Relaxed structures from a DFT study of Ni on Ti's site at the coherent twin boundary through the cations on (111) in TiN (Fm-3m)

They can include metastable forms and reference structures, such as a clean host or a free molecule. Learned potentials proposed many of the starting structures, and made any amorphous part.

A guest at one site (N126NiTi125), relaxed in r2SCAN:
252
Lattice="8.9782 0 0 -4.4891 7.7754 0 0 0 34.3876" pbc="T T T"
Ni 1.496 0.33 0.921
Ti 1.496 6.055 1.13
Ti 4.445 0.875 1.165
Ti 7.526 0.875 1.165
Ti 0.03 3.41 1.162
Ti 2.962 3.41 1.162
Ti 5.986 3.451 1.155
Ti -1.492 6.055 1.162
Ti 4.485 6.055 1.162
N 5.986 1.725 2.368
N -0.038 1.771 2.411
N 3.031 1.771 2.411
N -1.493 4.322 2.363
N 1.496 4.328 2.372
N 4.486 4.322 2.363
N -2.993 6.863 2.433
N -0.003 6.914 2.366
N 2.996 6.914 2.366
Ti 0.02 0.035 3.547
Ti 2.972 0.035 3.547
Ti 1.496 2.566 3.544
Ti 4.523 2.62 3.617
Ti 7.448 2.62 3.617
Ti 5.986 5.144 3.614
Ti -0.004 5.191 3.583
Ti 2.997 5.191 3.583
Ti 1.496 7.768 3.572
N 1.496 0.871 4.819
N 4.484 0.863 4.82
N 7.487 0.863 4.82
N 0.005 3.459 4.822
N 2.988 3.459 4.822
N -1.492 6.057 4.82
N 1.496 6.054 4.821
N 4.485 6.057 4.82
N 5.986 3.47 4.854
Ti 0.006 1.732 6.046
Ti 2.987 1.732 6.046
Ti 5.986 1.749 6.031
Ti -1.509 4.314 6.047
Ti 1.496 4.331 6.036
Ti 4.502 4.314 6.047
Ti -2.993 6.916 6.033
Ti 0.003 6.915 6.047
Ti 2.99 6.915 6.047
N 0 0.005 7.228
N 2.993 0.005 7.228
N 5.986 0.005 7.23
N -1.492 2.593 7.235
N 1.496 2.596 7.23
N 4.485 2.593 7.235
N -2.993 5.192 7.235
N 0 5.188 7.23
N 2.993 5.188 7.23
Ti 1.496 0.866 8.524
Ti 4.491 0.867 8.524
Ti 7.48 0.867 8.524
Ti 0.003 3.461 8.524
Ti 2.99 3.461 8.524
Ti 5.986 3.459 8.535
Ti -1.496 6.054 8.524
Ti 1.496 6.05 8.53
Ti 4.489 6.054 8.524
N -0.001 0.003 9.819
N 2.993 0.003 9.819
N 5.986 0.003 9.82
N -1.495 2.594 9.821
N 1.496 2.595 9.82
N 4.488 2.594 9.821
N -2.993 5.188 9.82
N 0 5.187 9.819
N 2.993 5.187 9.819
Ti -0.001 1.731 11.005
Ti 2.994 1.731 11.005
Ti 5.986 1.73 11.011
Ti -1.496 4.323 11.007
Ti 1.496 4.322 11.012
Ti 4.489 4.323 11.007
Ti -2.993 6.913 11.009
Ti 0 6.914 11.008
Ti 2.993 6.914 11.008
N 1.496 0.867 12.227
N 4.489 0.867 12.228
N 7.482 0.867 12.228
N 0 3.457 12.228
N 2.993 3.457 12.228
N 5.986 3.458 12.228
N -1.496 6.05 12.228
N 4.489 6.05 12.228
N 1.496 6.05 12.227
Ti 0 0.003 13.466
Ti 2.993 0.003 13.466
Ti 5.986 0 13.466
Ti -1.495 2.594 13.467
Ti 1.496 2.593 13.466
Ti 4.488 2.594 13.467
Ti -2.993 5.184 13.466
Ti 0.001 5.187 13.466
Ti 2.992 5.187 13.466
N 0 1.729 14.681
N 2.993 1.729 14.681
N 5.986 1.729 14.68
N -1.496 4.321 14.681
N 1.496 4.321 14.68
N 4.489 4.321 14.681
N -2.993 6.913 14.68
N 0 6.913 14.681
N 2.993 6.913 14.681
Ti 1.496 0.865 15.896
Ti 4.489 0.865 15.896
Ti 7.482 0.865 15.896
Ti 0 3.457 15.896
Ti 2.993 3.457 15.896
Ti 5.986 3.457 15.897
Ti -1.496 6.048 15.896
Ti 1.496 6.049 15.897
Ti 4.489 6.048 15.896
N 0 0.001 17.121
N 2.993 0.001 17.121
N 5.986 0.001 17.121
N -1.496 2.592 17.121
N 1.496 2.592 17.122
N 4.489 2.592 17.121
N -2.993 5.185 17.121
N 0 5.184 17.121
N 2.993 5.184 17.121
Ti 0 1.728 18.347
Ti 2.993 1.728 18.347
Ti 5.986 1.728 18.346
Ti -1.496 4.32 18.346
Ti 1.496 4.32 18.346
Ti 4.489 4.32 18.346
Ti -2.993 6.912 18.346
Ti 0 6.912 18.346
Ti 2.993 6.912 18.346
N 1.496 0.864 19.562
N 4.489 0.864 19.562
N 7.482 0.864 19.562
N 0 3.456 19.562
N 2.993 3.456 19.562
N 5.986 3.456 19.562
N -1.496 6.048 19.562
N 1.496 6.048 19.562
N 4.489 6.048 19.562
Ti 0.001 0 20.776
Ti 2.992 0 20.776
Ti 5.986 0 20.776
Ti -1.496 2.592 20.777
Ti 1.496 2.591 20.776
Ti 4.489 2.592 20.777
Ti -2.993 5.183 20.777
Ti 0 5.183 20.776
Ti 2.993 5.183 20.776
N 0 1.727 22.015
N 2.993 1.727 22.015
N 5.986 1.727 22.014
N -1.496 4.319 22.014
N 1.496 4.319 22.015
N 4.489 4.319 22.014
N -2.993 6.911 22.015
N 0.001 6.911 22.015
N 2.992 6.911 22.015
Ti 1.496 0.863 23.235
Ti 4.489 0.863 23.234
Ti 7.482 0.863 23.234
Ti 0 3.455 23.234
Ti 2.993 3.455 23.234
Ti 5.986 3.455 23.234
Ti -1.497 6.046 23.233
Ti 1.496 6.046 23.236
Ti 4.489 6.046 23.233
N 1.496 2.591 24.424
N 4.49 2.591 24.423
N 7.481 2.591 24.423
N -2.993 5.182 24.423
N 0.001 5.182 24.423
N 2.992 5.182 24.423
N -4.489 7.774 24.424
N -1.496 7.774 24.424
N 1.496 7.774 24.423
Ti 0 1.726 25.718
Ti 2.992 1.726 25.718
Ti 5.986 1.724 25.719
Ti -1.495 4.318 25.719
Ti 1.496 4.316 25.718
Ti 4.488 4.318 25.719
Ti -2.993 6.91 25.718
Ti 0 6.91 25.716
Ti 2.993 6.91 25.716
N 1.496 2.59 27.013
N 4.489 2.589 27.01
N 7.482 2.589 27.01
N 0 5.181 27.012
N 2.993 5.181 27.012
N 5.986 5.181 27.011
N -1.496 7.773 27.013
N 1.496 7.774 27.011
N 4.489 7.773 27.013
Ti 1.496 0.86 28.198
Ti 4.488 0.865 28.203
Ti 7.483 0.865 28.203
Ti -0.004 3.451 28.203
Ti 2.997 3.451 28.203
Ti 5.986 3.452 28.198
Ti -1.498 6.044 28.2
Ti 1.496 6.049 28.189
Ti 4.491 6.044 28.2
N 0.002 1.726 29.423
N 2.991 1.726 29.423
N 5.986 1.725 29.42
N -1.495 4.316 29.418
N 1.496 4.314 29.415
N 4.488 4.316 29.418
N -2.993 6.911 29.421
N -0.003 6.909 29.413
N 2.996 6.909 29.413
Ti 1.496 7.765 30.646
Ti 2.996 0 30.661
Ti 8.976 0 30.661
Ti 1.496 2.581 30.665
Ti 4.494 2.589 30.662
Ti 7.477 2.589 30.662
Ti 0.007 5.183 30.655
Ti 2.986 5.183 30.655
Ti 5.986 5.172 30.65
N 1.496 0.859 31.883
N 4.485 0.865 31.874
N 7.486 0.865 31.874
N 0.001 3.446 31.874
N 2.992 3.446 31.874
N 5.986 3.451 31.878
N -1.504 6.042 31.872
N 4.497 6.042 31.872
N 1.496 6.054 31.853
Ti 0.025 1.727 33.134
Ti 2.968 1.727 33.134
Ti 5.986 1.709 33.089
Ti -1.492 4.311 33.09
Ti 1.496 4.345 33.058
Ti 4.485 4.311 33.09
Ti -2.993 6.912 33.089
Ti 0.018 6.892 33.052
Ti 2.975 6.892 33.052
N 5.986 0 34.318
N -1.496 2.59 34.319
N 4.488 2.59 34.319
N 1.496 2.66 34.293
N -0.002 5.179 34.316
N 2.995 5.179 34.316
N 5.986 5.173 34.315
N -1.414 7.752 34.262
N 4.407 7.752 34.262
